Relaxed point defects in ZnIn2SnP4 (I-42m)

Each is one defect in a periodic cell, named by the atoms that it adds and removes. Nearby atoms may have rearranged, and its site needn't be the most stable one. Unless it was free, the lattice is the bulk crystal's, which may come from another functional.

Cr in place of one Sn atom (CrIn12P24Sn5Zn6, charge -3, atomic moments summing to 3.7 μB), loosely relaxed in r2SCAN:
48
Lattice="2.8881 -8.6642 -5.7944 2.8881 8.6642 -5.7944 8.6642 -2.8881 5.7944" pbc="T T T"
Zn 5.773 -0.008 -11.565
In 5.86 -2.852 -8.645
In 8.606 -0.082 -8.646
In 5.696 2.843 -8.631
P 4.279 -4.269 -7.171
P 7.228 -1.465 -7.09
P 4.324 1.444 -7.083
Zn 8.632 -2.873 -5.854
Sn 5.771 -5.79 -5.794
Cr 5.787 -0.005 -5.811
Sn 11.515 -0.007 -5.78
Zn 2.929 2.864 -5.849
Sn 5.778 5.744 -5.794
Zn 2.913 -2.858 -5.738
Zn 8.628 2.846 -5.735
P 4.338 -1.443 -4.506
P 7.213 1.44 -4.493
P 4.269 -7.277 -4.39
P 7.265 -4.274 -4.414
P 13.052 -4.272 -4.372
P 10.016 -1.52 -4.415
P 4.277 4.255 -4.41
In 2.942 -0.076 -2.953
In 8.619 0.07 -2.958
In 5.85 2.843 -2.95
In 8.65 -5.77 -2.89
In 5.69 -2.854 -2.948
In 11.558 2.88 -2.892
In 8.662 5.764 -2.902
In 11.586 -2.798 -2.848
P 10.158 -10.163 -1.372
P 7.143 -7.173 -1.391
P 4.393 -4.412 -1.373
P 10.172 -4.384 -1.385
P 1.392 -1.389 -1.364
P 7.171 -1.397 -1.414
P 4.386 1.388 -1.4
P 10.163 1.387 -1.365
P 7.171 4.379 -1.363
Sn 8.676 -2.87 -0.013
Zn 5.784 -0.009 -0.036
Sn 8.689 2.904 0.008
P 10.159 -7.169 1.364
P 7.176 -4.386 1.368
P 4.395 -1.389 1.366
P 10.186 -1.381 1.384
P 7.168 1.389 1.376
In 8.682 -0.002 2.9

Cr in place of one Sn atom (CrIn12P24Sn5Zn6, charge -1, atomic moments summing to 2.6 μB), loosely relaxed in r2SCAN:
48
Lattice="2.8881 -8.6642 -5.7944 2.8881 8.6642 -5.7944 8.6642 -2.8881 5.7944" pbc="T T T"
Zn 5.781 -0.008 -11.575
In 5.809 -2.848 -8.61
In 8.63 -0.026 -8.628
In 5.762 2.838 -8.619
P 4.263 -4.294 -7.17
P 7.186 -1.387 -7.041
P 4.401 1.389 -7.03
Sn 5.767 -5.806 -5.811
Zn 8.635 -2.869 -5.801
Sn 11.543 -0.017 -5.779
Zn 2.93 2.859 -5.799
Cr 5.792 -0.009 -5.682
P 4.282 -1.472 -4.565
P 7.268 1.486 -4.565
P 4.279 -7.288 -4.393
P 7.258 -4.294 -4.432
P 13.057 -4.282 -4.387
P 10.069 -1.534 -4.392
P 4.269 4.301 -4.396
In 5.722 -2.851 -2.981
In 2.905 -0.045 -2.971
In 8.632 0.036 -2.967
In 5.812 2.845 -2.969
In 8.66 -5.78 -2.914
In 11.553 2.882 -2.894
In 8.657 5.773 -2.897
In 11.605 -2.863 -2.818
P 10.161 -10.172 -1.371
P 7.181 -7.164 -1.374
P 4.401 -4.356 -1.389
P 10.154 -4.405 -1.38
P 1.399 -1.384 -1.388
P 7.148 -1.383 -1.43
P 4.378 1.375 -1.426
P 10.163 1.365 -1.384
P 7.146 4.373 -1.39
Zn 11.518 -5.816 0.03
Zn 5.805 -5.74 0
Sn 2.891 -2.883 0.004
Sn 8.659 -2.871 -0.039
Zn 5.762 -0.006 -0.032
Sn 8.677 2.891 0.003
P 10.158 -7.211 1.415
P 7.186 -4.362 1.377
P 4.377 -1.372 1.397
P 10.153 -1.384 1.363
P 7.159 1.381 1.357
In 8.658 -0.007 2.888

Cr in place of one Sn atom (CrIn12P24Sn5Zn6, charge +1, atomic moments summing to 1.3 μB), loosely relaxed in r2SCAN:
48
Lattice="2.8881 -8.6642 -5.7944 2.8881 8.6642 -5.7944 8.6642 -2.8881 5.7944" pbc="T T T"
In 5.787 -2.866 -8.626
In 8.627 -0.014 -8.633
In 5.771 2.845 -8.644
P 4.275 -4.296 -7.156
P 7.176 -1.404 -7.024
P 4.395 1.391 -7.027
Sn 5.774 -5.798 -5.785
Zn 2.906 -2.879 -5.785
Zn 8.663 -2.886 -5.788
Cr 5.784 -0.013 -5.799
Zn 2.896 2.864 -5.794
Zn 8.643 2.859 -5.803
Sn 5.766 5.772 -5.777
Zn 2.892 8.658 -5.792
P 4.396 -1.374 -4.584
P 7.147 1.383 -4.575
P 4.274 -7.296 -4.402
P 7.279 -4.285 -4.421
P 13.064 -4.286 -4.407
P 10.083 -1.516 -4.407
P 4.252 4.281 -4.406
In 8.67 -5.788 -2.888
In 5.774 -2.868 -2.931
In 2.898 -0.005 -2.925
In 8.63 -0.007 -2.934
In 5.769 2.843 -2.931
In 11.534 2.872 -2.896
In 8.644 5.762 -2.884
In 11.591 -2.882 -2.836
P 10.158 -10.177 -1.378
P 7.175 -7.175 -1.369
P 4.383 -4.364 -1.393
P 10.152 -4.395 -1.362
P 1.401 -1.401 -1.407
P 7.138 -1.387 -1.381
P 4.38 1.367 -1.383
P 10.146 1.357 -1.394
P 7.138 4.358 -1.393
Sn 8.682 -8.663 0.018
Sn 8.626 -2.907 -0.006
Zn 5.75 -0.01 0.015
Sn 8.666 2.881 0.004
P 10.193 -7.168 1.407
P 7.123 -4.415 1.38
P 4.358 -1.39 1.413
P 10.144 -1.403 1.361
P 7.158 1.374 1.373
In 8.659 -0.011 2.908

Mn in place of one In atom (In11MnP24Sn6Zn6, charge +4), loosely relaxed in r2SCAN:
48
Lattice="2.8881 -8.6642 -5.7944 2.8881 8.6642 -5.7944 8.6642 -2.8881 5.7944" pbc="T T T"
Zn 5.751 0.02 -11.535
In 5.769 -2.9 -8.67
In 8.682 -0.013 -8.656
P 4.521 1.739 -7.423
P 4.275 -4.303 -7.165
P 7.293 -1.517 -7.174
Zn 2.937 -2.912 -5.751
Zn 8.692 -2.891 -5.775
Sn 5.849 0.017 -5.801
Sn 11.587 -0.047 -5.761
Zn 8.649 2.846 -5.85
Sn 5.722 5.755 -5.813
Sn 5.734 -5.768 -5.741
P 4.28 -1.443 -4.46
P 7.307 -4.297 -4.427
P 13.071 -4.279 -4.386
P 10.028 -1.489 -4.395
P 7.26 1.549 -4.405
P 4.253 4.24 -4.43
P 4.092 -7.099 -4.182
Mn 2.891 -5.755 -2.909
In 8.732 -5.772 -2.888
In 5.788 -2.905 -2.942
In 11.54 -2.887 -2.912
In 2.888 0.016 -2.888
In 8.602 -0.009 -2.895
In 5.726 2.888 -2.852
In 11.525 2.922 -2.877
In 8.649 5.764 -2.908
P 4.186 -4.557 -1.627
P 10.192 -10.188 -1.386
P 7.239 -7.175 -1.382
P 1.373 -1.352 -1.382
P 7.109 -1.419 -1.376
P 10.135 1.379 -1.414
P 7.155 4.387 -1.375
P 10.211 -4.382 -1.329
P 4.342 1.377 -1.333
Sn 8.655 -2.889 -0.004
Zn 5.756 0 0.013
Zn 11.55 0.034 -0.047
Sn 8.665 2.903 0.016
P 7.144 -4.409 1.326
P 4.366 -1.403 1.335
P 10.207 -1.38 1.305
P 7.173 1.36 1.347
P 10.366 -7.363 1.572
In 8.683 -0.015 2.889

Mn in place of one In atom (In11MnP24Sn6Zn6, charge +2, atomic moments summing to 2.4 μB), loosely relaxed in r2SCAN:
48
Lattice="2.8881 -8.6642 -5.7944 2.8881 8.6642 -5.7944 8.6642 -2.8881 5.7944" pbc="T T T"
In 5.777 -2.882 -8.683
In 8.662 0.004 -8.661
P 4.421 1.633 -7.302
P 4.281 -4.283 -7.168
P 7.285 -1.503 -7.164
Sn 5.765 -5.754 -5.765
Zn 2.951 -2.884 -5.792
Zn 8.675 -2.907 -5.805
Zn 14.39 -2.878 -5.791
Sn 5.811 0.03 -5.814
Sn 11.591 -0.028 -5.765
Zn 8.678 2.819 -5.802
Sn 5.732 5.754 -5.805
P 7.295 -4.276 -4.4
P 13.061 -4.28 -4.413
P 4.278 -1.46 -4.428
P 10.047 -1.507 -4.417
P 7.276 1.507 -4.407
P 4.262 4.265 -4.413
P 4.164 -7.158 -4.293
Mn 2.896 -5.779 -2.9
In 8.704 -5.77 -2.9
In 5.751 -2.912 -2.939
In 11.567 -2.875 -2.921
In 2.885 0.012 -2.895
In 8.635 -0.03 -2.898
In 5.756 2.878 -2.877
In 11.553 2.882 -2.872
In 8.656 5.769 -2.906
P 4.242 -4.505 -1.502
P 10.176 -10.161 -1.403
P 7.221 -7.178 -1.378
P 1.377 -1.367 -1.365
P 7.122 -1.425 -1.374
P 10.135 1.387 -1.398
P 7.165 4.385 -1.387
P 10.201 -4.379 -1.349
P 4.357 1.387 -1.345
Sn 8.661 -2.891 -0.001
Zn 5.765 -0.005 -0.002
Zn 11.534 0.067 -0.013
Sn 8.65 2.888 0.003
P 7.155 -4.419 1.346
P 4.361 -1.394 1.348
P 10.2 -1.392 1.337
P 7.161 1.373 1.369
P 10.284 -7.273 1.513
In 8.688 0.005 2.866

Mn in place of one In atom (In11MnP24Sn6Zn6, atomic moments summing to 3.8 μB), relaxed in r2SCAN:
48
Lattice="2.8881 -8.6642 -5.7944 2.8881 8.6642 -5.7944 8.6642 -2.8881 5.7944" pbc="T T T"
In 5.787 -2.884 -8.693
In 8.611 0.043 -8.673
P 4.276 -4.275 -7.182
P 7.275 -1.495 -7.156
P 4.39 1.541 -7.243
Sn 5.74 -5.766 -5.764
Zn 2.896 -2.877 -5.806
Zn 8.677 -2.897 -5.793
Zn 14.426 -2.885 -5.801
Sn 5.76 0.011 -5.792
Zn 2.934 2.872 -5.83
Zn 8.636 2.888 -5.816
Sn 5.788 5.76 -5.794
P 4.153 -7.205 -4.382
P 7.264 -4.265 -4.407
P 13.057 -4.278 -4.417
P 4.278 -1.505 -4.409
P 10.068 -1.511 -4.415
P 7.271 1.497 -4.411
P 4.275 4.27 -4.418
Mn 2.888 -5.771 -2.907
In 8.664 -5.768 -2.904
In 5.736 -2.921 -2.869
In 11.594 -2.861 -2.875
In 2.887 -0.005 -2.897
In 8.665 -0.013 -2.907
In 5.765 2.878 -2.889
P 10.159 -10.159 -1.394
P 7.177 -7.164 -1.372
P 4.29 -4.443 -1.432
P 10.168 -4.376 -1.382
P 1.389 -1.398 -1.37
P 7.151 -1.396 -1.382
P 4.358 1.393 -1.354
P 10.178 1.374 -1.39
P 7.173 4.374 -1.381
Sn 8.69 -8.659 0.02
Sn 8.663 -2.885 -0.003
Zn 5.767 -0.002 0.002
Sn 8.681 2.877 -0.002
P 10.289 -7.238 1.4
P 7.173 -4.415 1.368
P 4.36 -1.363 1.392
P 10.186 -1.389 1.362
P 7.159 1.388 1.372
In 8.713 -5.819 2.89
In 5.774 -2.892 2.891
In 8.675 -0.001 2.874

Mn in place of one In atom (In11MnP24Sn6Zn6, charge -2, atomic moments summing to 3.8 μB), relaxed in r2SCAN:
48
Lattice="2.8881 -8.6642 -5.7944 2.8881 8.6642 -5.7944 8.6642 -2.8881 5.7944" pbc="T T T"
In 5.774 -2.894 -8.688
P 4.263 -4.276 -7.165
P 7.275 -1.478 -7.184
P 4.338 1.56 -7.237
Zn 2.925 -8.642 -5.774
Sn 5.732 -5.827 -5.766
Zn 8.663 -2.881 -5.813
Sn 5.737 0.024 -5.818
Zn 2.911 2.858 -5.832
P 7.273 -4.263 -4.441
P 13.052 -4.271 -4.416
P 4.281 -1.521 -4.414
P 10.054 -1.516 -4.418
P 7.292 1.5 -4.44
P 4.267 4.269 -4.424
P 4.164 -7.21 -4.333
In 5.734 -8.613 -2.945
Mn 2.899 -5.774 -2.887
In 8.632 -5.77 -2.906
In 5.749 -2.941 -2.881
In 11.569 -2.863 -2.868
In 2.895 -0.022 -2.897
In 8.665 -0.011 -2.91
In 5.776 2.872 -2.919
P 10.184 -10.162 -1.356
P 7.132 -7.15 -1.397
P 4.336 -4.458 -1.433
P 10.167 -4.407 -1.377
P 1.391 -1.389 -1.363
P 7.156 -1.4 -1.386
P 4.404 1.372 -1.384
P 10.176 1.397 -1.394
P 7.171 4.383 -1.395
Sn 8.697 -8.601 0.032
Zn 11.521 -5.811 0.039
Zn 5.766 -5.736 -0.041
Sn 2.928 -2.913 -0.031
Sn 8.659 -2.903 -0.005
Zn 5.772 -0.021 -0.004
Sn 8.67 2.88 -0.002
P 7.162 -4.395 1.396
P 4.387 -1.372 1.398
P 10.173 -1.393 1.376
P 7.152 1.384 1.379
P 10.274 -7.226 1.489
In 8.722 -5.792 2.868
In 5.797 -2.86 2.903
In 8.665 -0.009 2.898

Mn in place of one In atom (In11MnP24Sn6Zn6, charge -4, atomic moments summing to 2.7 μB), loosely relaxed in r2SCAN:
48
Lattice="2.8881 -8.6642 -5.7944 2.8881 8.6642 -5.7944 8.6642 -2.8881 5.7944" pbc="T T T"
Zn 5.763 0.005 -11.546
In 5.798 -2.9 -8.675
In 8.584 0.027 -8.742
Mn 5.734 2.918 -8.646
P 4.259 1.677 -7.26
P 4.273 -4.259 -7.164
P 7.343 -1.545 -7.176
Sn 5.72 0.017 -5.9
Zn 8.676 -2.887 -5.78
Zn 2.896 2.86 -5.796
Sn 5.693 -5.893 -5.718
Zn 2.885 -2.914 -5.745
P 7.315 1.487 -4.456
P 7.282 -4.256 -4.433
P 13.037 -4.288 -4.397
P 4.298 -1.533 -4.385
P 10.065 -1.499 -4.428
P 4.277 4.254 -4.413
P 4.008 -7.272 -4.229
In 8.647 -5.751 -2.911
In 5.761 -2.947 -2.866
In 11.585 -2.822 -2.872
In 2.93 -0.027 -2.882
In 8.679 -0.002 -2.917
In 5.814 2.86 -2.938
P 10.195 -10.191 -1.379
P 7.102 -7.121 -1.439
P 4.353 -4.498 -1.436
P 10.205 -4.406 -1.378
P 1.362 -1.351 -1.361
P 7.178 -1.391 -1.381
P 4.465 1.361 -1.418
P 10.21 1.369 -1.379
P 7.146 4.411 -1.389
Sn 2.908 -2.928 -0.066
Sn 8.701 -8.59 -0.006
Zn 5.766 -5.76 -0.045
Sn 8.684 -2.904 -0.012
Zn 5.798 -0.01 -0.024
Sn 8.67 2.885 -0.043
P 7.16 -4.39 1.387
P 4.383 -1.359 1.359
P 10.174 -1.397 1.404
P 7.163 1.391 1.376
P 10.281 -7.191 1.483
In 8.719 -5.786 2.876
In 5.767 -2.853 2.89
In 8.67 0.009 2.915

Mn in place of one In atom (In11MnP24Sn6Zn6, charge -3, atomic moments summing to 3.3 μB), relaxed in r2SCAN:
48
Lattice="2.8881 -8.6642 -5.7944 2.8881 8.6642 -5.7944 8.6642 -2.8881 5.7944" pbc="T T T"
In 5.784 -2.89 -8.694
Mn 5.76 2.907 -8.672
P 4.295 1.636 -7.284
P 4.26 -4.248 -7.171
P 7.303 -1.52 -7.181
Sn 5.709 0.024 -5.861
Zn 2.921 -8.637 -5.755
Sn 5.727 -5.839 -5.783
Zn 8.647 -2.896 -5.798
Zn 2.913 2.855 -5.824
P 7.265 -4.274 -4.416
P 13.056 -4.262 -4.409
P 4.264 -1.551 -4.395
P 10.048 -1.518 -4.433
P 7.299 1.504 -4.436
P 4.274 4.262 -4.426
P 4.151 -7.212 -4.302
In 5.723 -8.63 -2.928
In 8.653 -5.773 -2.904
In 5.736 -2.943 -2.865
In 11.573 -2.848 -2.873
In 2.914 -0.037 -2.886
In 8.665 -0.004 -2.919
In 5.794 2.874 -2.924
P 10.175 -10.158 -1.359
P 7.143 -7.158 -1.391
P 4.329 -4.487 -1.427
P 10.189 -4.409 -1.386
P 1.386 -1.391 -1.351
P 7.157 -1.384 -1.395
P 4.44 1.359 -1.396
P 10.194 1.367 -1.385
P 7.15 4.412 -1.388
Sn 8.69 -8.609 0.037
Zn 5.764 -5.754 -0.023
Zn 11.515 -5.805 0.031
Sn 2.938 -2.922 -0.029
Sn 8.67 -2.896 -0.013
Zn 5.793 -0.012 -0.013
Sn 8.676 2.888 -0.029
P 7.161 -4.396 1.401
P 4.39 -1.356 1.384
P 10.187 -1.392 1.396
P 7.165 1.383 1.378
P 10.255 -7.213 1.457
In 8.712 -5.802 2.878
In 5.781 -2.86 2.897
In 8.676 0.006 2.903

Mn in place of one In atom (In11MnP24Sn6Zn6, charge -1, atomic moments summing to 4.4 μB), loosely relaxed in r2SCAN:
48
Lattice="2.8881 -8.6642 -5.7944 2.8881 8.6642 -5.7944 8.6642 -2.8881 5.7944" pbc="T T T"
In 5.783 -2.885 -8.691
P 4.28 -4.274 -7.171
P 7.278 -1.49 -7.17
P 4.356 1.565 -7.235
Zn 2.926 -8.643 -5.767
Sn 5.75 -5.796 -5.775
Zn 8.666 -2.885 -5.795
Sn 5.756 0.022 -5.816
Zn 2.914 2.861 -5.828
P 4.223 -7.207 -4.351
P 7.27 -4.277 -4.419
P 13.055 -4.269 -4.411
P 4.276 -1.503 -4.422
P 10.063 -1.499 -4.419
P 7.277 1.5 -4.419
P 4.272 4.273 -4.42
In 5.751 -8.64 -2.919
Mn 2.887 -5.78 -2.91
In 8.663 -5.769 -2.897
In 5.743 -2.925 -2.881
In 11.583 -2.851 -2.871
In 2.886 -0.017 -2.896
In 8.657 -0.01 -2.903
In 5.77 2.882 -2.902
P 10.17 -10.169 -1.372
P 7.17 -7.166 -1.38
P 4.308 -4.456 -1.449
P 10.171 -4.38 -1.378
P 1.385 -1.4 -1.371
P 7.154 -1.403 -1.381
P 4.38 1.385 -1.372
P 10.162 1.384 -1.382
P 7.165 4.382 -1.379
Sn 8.693 -8.64 0.017
Zn 5.75 -5.753 -0.038
Zn 11.525 -5.797 0.022
Sn 2.908 -2.919 -0.027
Sn 8.662 -2.892 -0.002
Zn 5.774 -0.007 0.002
Sn 8.675 2.89 -0.001
P 10.225 -7.23 1.442
P 7.161 -4.396 1.372
P 4.379 -1.394 1.379
P 10.171 -1.392 1.374
P 7.168 1.389 1.378
In 8.691 -5.803 2.873
In 5.78 -2.886 2.898
In 8.671 -0.002 2.899

Mn in place of one In atom (In11MnP24Sn6Zn6, charge +1, atomic moments summing to 3.1 μB), relaxed in r2SCAN:
48
Lattice="2.8881 -8.6642 -5.7944 2.8881 8.6642 -5.7944 8.6642 -2.8881 5.7944" pbc="T T T"
In 5.779 -2.864 -8.673
Mn 5.77 2.88 -8.7
P 4.274 -4.276 -7.185
P 7.284 -1.476 -7.157
P 4.414 1.623 -7.207
Sn 5.759 -5.758 -5.793
Zn 2.911 -2.879 -5.816
Zn 8.678 -2.882 -5.794
Sn 5.792 0.027 -5.775
Zn 8.667 2.839 -5.803
Zn 2.892 2.906 -5.792
Sn 5.745 5.74 -5.784
P 4.172 -7.16 -4.37
P 7.275 -4.268 -4.416
P 13.071 -4.265 -4.416
P 4.27 -1.492 -4.422
P 10.065 -1.487 -4.412
P 7.286 1.5 -4.387
P 4.253 4.269 -4.388
In 5.739 -8.618 -2.89
In 8.691 -5.755 -2.916
In 5.713 -2.955 -2.912
In 11.611 -2.825 -2.907
In 2.884 -0.005 -2.896
In 8.642 -0.032 -2.881
In 11.584 2.834 -2.899
In 5.769 2.884 -2.874
In 8.664 5.765 -2.905
P 10.171 -10.158 -1.406
P 7.204 -7.162 -1.391
P 4.257 -4.522 -1.426
P 10.206 -4.354 -1.39
P 1.385 -1.403 -1.376
P 7.112 -1.437 -1.377
P 4.363 1.385 -1.36
P 10.156 1.376 -1.38
P 7.171 4.387 -1.372
Zn 11.532 -11.541 -0.011
Sn 8.697 -8.667 0.004
Sn 8.66 -2.904 -0.012
Zn 5.756 -0.014 -0.001
Sn 8.67 2.889 0.008
P 10.295 -7.261 1.419
P 7.167 -4.428 1.359
P 4.354 -1.389 1.371
P 10.177 -1.407 1.353
P 7.154 1.382 1.363
In 8.68 0.003 2.861

B in place of one P atom (BIn12P23Sn6Zn6, charge +2), loosely relaxed in r2SCAN:
48
Lattice="2.8881 -8.6642 -5.7944 2.8881 8.6642 -5.7944 8.6642 -2.8881 5.7944" pbc="T T T"
In 5.792 -2.901 -8.738
P 4.215 -4.266 -7.331
P 7.263 -1.423 -7.259
P 4.34 1.482 -7.211
Sn 5.359 -6.177 -6.173
Zn 8.961 -2.548 -6.1
Sn 5.794 -0.001 -5.778
Sn 11.641 -0.022 -5.676
Zn 8.724 2.915 -5.688
Sn 5.744 5.836 -5.71
P 4.301 -1.602 -4.52
P 4.246 4.278 -4.453
P 13.044 -4.28 -4.439
P 7.276 1.507 -4.413
P 10.079 -1.494 -4.35
P 6.522 -5.035 -4.139
B 5.23 -6.329 -3.878
In 2.923 -0.053 -3.049
In 5.75 2.916 -2.957
In 11.573 -2.918 -2.884
In 8.64 0.025 -2.894
In 5.753 -8.43 -2.818
In 8.674 -5.889 -2.807
In 3.108 -5.825 -2.779
In 5.668 -2.886 -2.806
P 4.377 1.347 -1.54
P 10.176 -10.085 -1.423
P 10.15 -4.408 -1.403
P 1.455 -1.371 -1.418
P 7.154 -1.413 -1.415
P 10.157 1.398 -1.396
P 7.155 4.396 -1.432
P 7.25 -7.179 -1.177
P 4.403 -4.33 -1.175
Zn 11.291 5.529 -0.331
Zn 11.535 -5.857 -0.066
Zn 5.688 -0.014 -0.097
Zn 11.563 -0.002 -0.066
Sn 8.649 -2.907 -0.031
Sn 8.647 2.902 -0.036
P 10.167 -1.4 1.292
P 7.061 1.411 1.252
P 10.323 -7.236 1.45
P 7.205 -4.355 1.446
P 4.31 -1.242 1.408
In 8.618 0.044 2.729
In 8.732 -5.812 2.913
In 5.749 -2.805 2.876

B in place of one P atom (BIn12P23Sn6Zn6, charge +4), loosely relaxed in r2SCAN:
48
Lattice="2.8881 -8.6642 -5.7944 2.8881 8.6642 -5.7944 8.6642 -2.8881 5.7944" pbc="T T T"
In 5.8 -2.862 -8.716
In 8.842 -0.253 -8.456
In 5.855 2.874 -8.542
P 4.344 1.4 -7.211
P 7.228 -1.589 -7.087
P 4.238 -4.511 -6.967
Zn 2.975 2.853 -5.853
Zn 8.624 -3.031 -5.761
Zn 2.997 -2.659 -5.812
Sn 11.347 -0.109 -5.679
Sn 5.801 -0.016 -5.713
Zn 8.631 2.818 -5.745
Sn 5.751 5.708 -5.745
Sn 5.645 -6.134 -5.333
P 7.273 -4.408 -4.382
P 13.001 -4.336 -4.397
P 4.249 4.213 -4.363
P 9.918 -1.616 -4.346
P 4.365 -1.538 -4.315
P 7.248 1.511 -4.339
In 8.525 5.507 -3.132
In 8.73 -5.853 -2.915
In 5.907 -2.947 -2.867
In 11.525 -2.918 -2.902
In 8.631 -0.007 -2.869
In 3.018 0.011 -2.84
In 5.728 2.868 -2.79
P 10.176 -4.435 -1.403
P 1.484 -1.384 -1.361
P 10.26 1.324 -1.438
P 7.179 -7.172 -1.342
P 4.461 -4.38 -1.319
P 7.197 -1.412 -1.34
P 7.226 4.369 -1.336
P 4.358 1.399 -1.236
P 10.555 -9.745 -0.989
B 11.36 -8.127 -0.245
Sn 8.725 2.793 -0.054
Zn 11.393 5.513 -0.14
Sn 8.741 -2.89 -0.043
Zn 5.816 -0.01 -0.042
P 10.298 -7.371 1.263
P 7.284 -4.457 1.31
P 10.329 -1.493 1.311
P 4.409 -1.39 1.342
P 7.221 1.325 1.344
In 8.835 -0.045 2.67
In 8.712 -5.711 2.954

B in place of one P atom (BIn12P23Sn6Zn6, charge -1, atomic moments summing to 0.6 μB), relaxed in r2SCAN:
48
Lattice="2.8881 -8.6642 -5.7944 2.8881 8.6642 -5.7944 8.6642 -2.8881 5.7944" pbc="T T T"
In 5.768 -2.876 -8.683
P 4.3 -4.295 -7.167
P 7.289 -1.462 -7.2
P 4.297 1.492 -7.188
Zn 8.653 -2.88 -5.807
Sn 5.769 -0.018 -5.795
Zn 2.899 2.887 -5.804
Sn 5.651 -5.908 -5.696
Zn 3.038 -8.46 -5.642
B 4.307 -7.259 -4.49
P 7.252 -4.296 -4.466
P 13.09 -4.242 -4.441
P 4.269 -1.516 -4.412
P 10.054 -1.497 -4.421
P 7.266 1.501 -4.416
P 4.276 4.285 -4.421
In 5.595 -8.476 -2.992
In 3.032 -5.984 -2.994
In 8.64 -5.761 -2.918
In 5.786 -2.926 -2.912
In 11.563 -2.902 -2.904
In 2.896 -0.009 -2.882
In 8.655 -0.005 -2.903
In 5.757 2.885 -2.89
P 10.178 -10.169 -1.37
P 7.153 -7.164 -1.395
P 4.378 -4.421 -1.404
P 10.162 -4.4 -1.38
P 7.156 -1.405 -1.38
P 4.371 1.398 -1.368
P 10.161 1.389 -1.383
P 7.164 4.392 -1.388
P 1.372 -1.358 -1.346
Sn 8.665 -8.658 -0.026
Zn 5.79 -5.769 -0.007
Zn 11.555 -5.812 -0.011
Sn 2.892 -2.888 -0.024
Sn 8.673 -2.89 -0.001
Zn 5.758 -0.002 -0.011
Sn 8.68 2.912 0.004
P 10.214 -7.228 1.398
P 7.17 -4.385 1.393
P 10.17 -1.39 1.383
P 4.328 -1.337 1.388
P 7.165 1.397 1.365
In 8.706 -5.788 2.915
In 5.76 -2.848 2.902
In 8.662 0.018 2.901

B in place of one P atom (BIn12P23Sn6Zn6, charge +1, atomic moments summing to 0.6 μB), loosely relaxed in r2SCAN:
48
Lattice="2.8881 -8.6642 -5.7944 2.8881 8.6642 -5.7944 8.6642 -2.8881 5.7944" pbc="T T T"
In 5.793 -2.903 -8.713
P 4.222 -4.272 -7.303
P 7.274 -1.414 -7.261
P 4.344 1.501 -7.224
Sn 5.356 -6.184 -6.116
Zn 8.962 -2.539 -6.103
Sn 5.791 0.009 -5.793
Sn 11.647 0.002 -5.679
Sn 5.755 5.837 -5.706
P 4.29 -1.576 -4.524
P 13.049 -4.279 -4.429
P 10.091 -1.486 -4.354
P 7.277 1.512 -4.416
P 4.245 4.282 -4.443
P 6.504 -5.052 -4.081
B 5.174 -6.378 -3.832
In 2.928 -0.041 -3.043
In 5.763 -8.42 -2.866
In 8.635 -5.888 -2.857
In 5.668 -2.924 -2.86
In 11.572 -2.914 -2.873
In 8.635 0.019 -2.896
In 5.747 2.911 -2.946
In 3.127 -5.819 -2.83
P 4.375 1.352 -1.513
P 10.183 -10.086 -1.41
P 10.132 -4.421 -1.423
P 1.459 -1.365 -1.411
P 7.141 -1.43 -1.438
P 10.157 1.401 -1.398
P 7.164 4.397 -1.424
P 7.252 -7.191 -1.187
P 4.38 -4.317 -1.188
Zn 11.317 5.547 -0.305
Zn 11.521 -5.841 -0.065
Zn 5.702 -0.036 -0.097
Zn 11.572 -0.004 -0.071
Sn 8.652 -2.903 -0.046
Sn 8.649 2.895 -0.026
Zn 5.828 -5.741 0.076
P 10.169 -1.399 1.292
P 7.082 1.389 1.26
P 7.206 -4.355 1.432
P 4.331 -1.265 1.42
P 10.306 -7.211 1.461
In 8.635 0.04 2.74
In 8.726 -5.798 2.906
In 5.765 -2.812 2.871

B in place of one P atom (BIn12P23Sn6Zn6, charge +3, atomic moments summing to 0.5 μB), relaxed in r2SCAN:
48
Lattice="2.8881 -8.6642 -5.7944 2.8881 8.6642 -5.7944 8.6642 -2.8881 5.7944" pbc="T T T"
In 5.758 -2.901 -8.706
In 8.834 -0.255 -8.435
P 4.425 1.445 -7.263
P 7.213 -1.61 -7.077
P 4.182 -4.553 -6.964
Zn 3.009 2.862 -5.89
Zn 8.64 -3.05 -5.761
Zn 2.981 -2.717 -5.761
Sn 11.327 -0.133 -5.682
Sn 5.798 -0.007 -5.719
Zn 8.633 2.884 -5.691
Sn 5.768 5.704 -5.735
Sn 5.618 -6.068 -5.329
P 7.275 -4.388 -4.35
P 12.997 -4.331 -4.399
P 4.251 4.215 -4.364
P 9.906 -1.63 -4.32
P 4.361 -1.519 -4.313
P 7.247 1.512 -4.33
In 3.154 -5.859 -2.898
In 8.727 -5.843 -2.874
In 11.55 -2.901 -2.872
In 5.893 -2.919 -2.841
In 3 0.013 -2.822
In 8.627 -0.002 -2.849
In 5.737 2.888 -2.779
P 10.195 -4.432 -1.372
P 1.472 -1.433 -1.388
P 10.251 1.34 -1.432
P 7.24 4.402 -1.368
P 7.155 -7.156 -1.304
P 4.465 -4.381 -1.319
P 7.192 -1.396 -1.309
P 10.393 -9.898 -1.175
P 4.336 1.413 -1.209
B 11.265 -8.262 -0.372
Zn 11.358 5.46 -0.211
Sn 8.701 2.823 -0.066
Sn 8.723 -2.911 -0.02
Zn 5.787 -0.005 -0.004
P 10.362 -7.447 1.201
P 10.35 -1.495 1.281
P 7.237 -4.383 1.393
P 4.405 -1.392 1.374
P 7.21 1.351 1.354
In 8.851 -0.04 2.618
In 8.735 -5.786 2.867
In 5.846 -2.862 2.906
